Relaxed surfaces of Au3Al8 (Cmmm)

Miller indices refer to the conventional cell with roughly a = 4.2 Å, b = 22.0 Å, c = 4.2 Å. A slab's termination, or an adsorbate's site, needn't be the most stable one. Unless it was free, the lattice is the bulk crystal's, which may come from another functional.

A (010) slab (16 Al and 6 Au atoms), relaxed in RPBE:
22
Lattice="6.0836 0 0 0.0536 6.0833 0 0 0 23.6031" pbc="T T F"
Al 2.511 0.523 7.366
Al 0.54 2.511 7.366
Al 3.611 3.584 7.382
Al 5.577 5.533 7.382
Au 4.567 1.517 8.664
Au 1.552 4.559 8.664
Al 6.098 3.041 10.239
Al 3.089 6.077 10.239
Al 6.078 0 10.256
Al 3.056 3.034 10.256
Au 1.525 1.517 11.804
Au 4.594 4.559 11.804
Al 6.078 0 13.352
Al 3.056 3.034 13.352
Al 6.098 3.041 13.369
Al 3.089 6.077 13.369
Au 4.567 1.517 14.944
Au 1.552 4.559 14.944
Al 2.511 0.523 16.241
Al 0.54 2.511 16.241
Al 3.611 3.584 16.226
Al 5.577 5.533 16.226

A (010) slab with O added as an adsorbate (16 Al, 6 Au and 1 O atoms), relaxed in RPBE with the first 12 atoms held:
23
Lattice="6.0836 0 0 0.0536 6.0833 0 0 0 23.6031" pbc="T T F"
Al 2.511 0.523 6.116
Al 0.54 2.511 6.116
Al 3.611 3.584 6.132
Al 5.577 5.533 6.132
Au 4.567 1.517 7.414
Au 1.552 4.559 7.414
Al 6.078 0 9.006
Al 3.056 3.034 9.006
Al 6.098 3.041 8.989
Al 3.089 6.077 8.989
Au 1.525 1.517 10.554
Au 4.594 4.559 10.554
Al 3.061 3.04 12.044
Al 3.04 0.009 12.106
Al 0.03 3.044 12.105
Al 6.124 6.075 12.118
Au 4.489 1.613 13.722
Au 1.646 4.481 13.72
Al 3.906 3.879 14.912
Al 2.66 0.379 14.969
Al 0.397 2.663 14.97
Al 5.896 5.85 15.004
O 1.069 1.066 15.66

A (010) slab with O added as an adsorbate (16 Al, 6 Au and 1 O atoms), relaxed in RPBE with the first 12 atoms held:
23
Lattice="6.0836 0 0 0.0536 6.0833 0 0 0 23.6031" pbc="T T F"
Al 2.511 0.523 6.116
Al 0.54 2.511 6.116
Al 3.611 3.584 6.132
Al 5.577 5.533 6.132
Au 4.567 1.517 7.414
Au 1.552 4.559 7.414
Al 6.078 0 9.006
Al 3.056 3.034 9.006
Al 6.098 3.041 8.989
Al 3.089 6.077 8.989
Au 1.525 1.517 10.554
Au 4.594 4.559 10.554
Al 6.079 0 12.087
Al 3.054 3.032 12.092
Al 6.097 3.038 12.1
Al 3.086 6.075 12.1
Au 4.568 1.507 13.723
Au 1.543 4.56 13.723
Al 3.621 3.594 14.911
Al 5.518 5.475 14.896
Al 2.603 0.421 14.954
Al 0.438 2.604 14.954
O 1.554 1.545 15.814

A (010) slab (16 Al and 6 Au atoms), relaxed in RPBE with the first 12 atoms held:
22
Lattice="6.0836 0 0 0.0536 6.0833 0 0 0 23.6031" pbc="T T F"
Al 2.511 0.523 6.116
Al 0.54 2.511 6.116
Al 3.611 3.584 6.132
Al 5.577 5.533 6.132
Au 4.567 1.517 7.414
Au 1.552 4.559 7.414
Al 6.078 0 9.006
Al 3.056 3.034 9.006
Al 6.098 3.041 8.989
Al 3.089 6.077 8.989
Au 1.525 1.517 10.554
Au 4.594 4.559 10.554
Al 3.047 0.003 12.104
Al 3.054 3.032 12.063
Al 6.108 3.051 12.104
Al 6.13 6.082 12.113
Au 4.536 1.558 13.706
Au 1.592 4.527 13.705
Al 3.8 3.774 14.857
Al 2.5 0.523 14.955
Al 0.54 2.501 14.955
Al 5.75 5.705 15.027
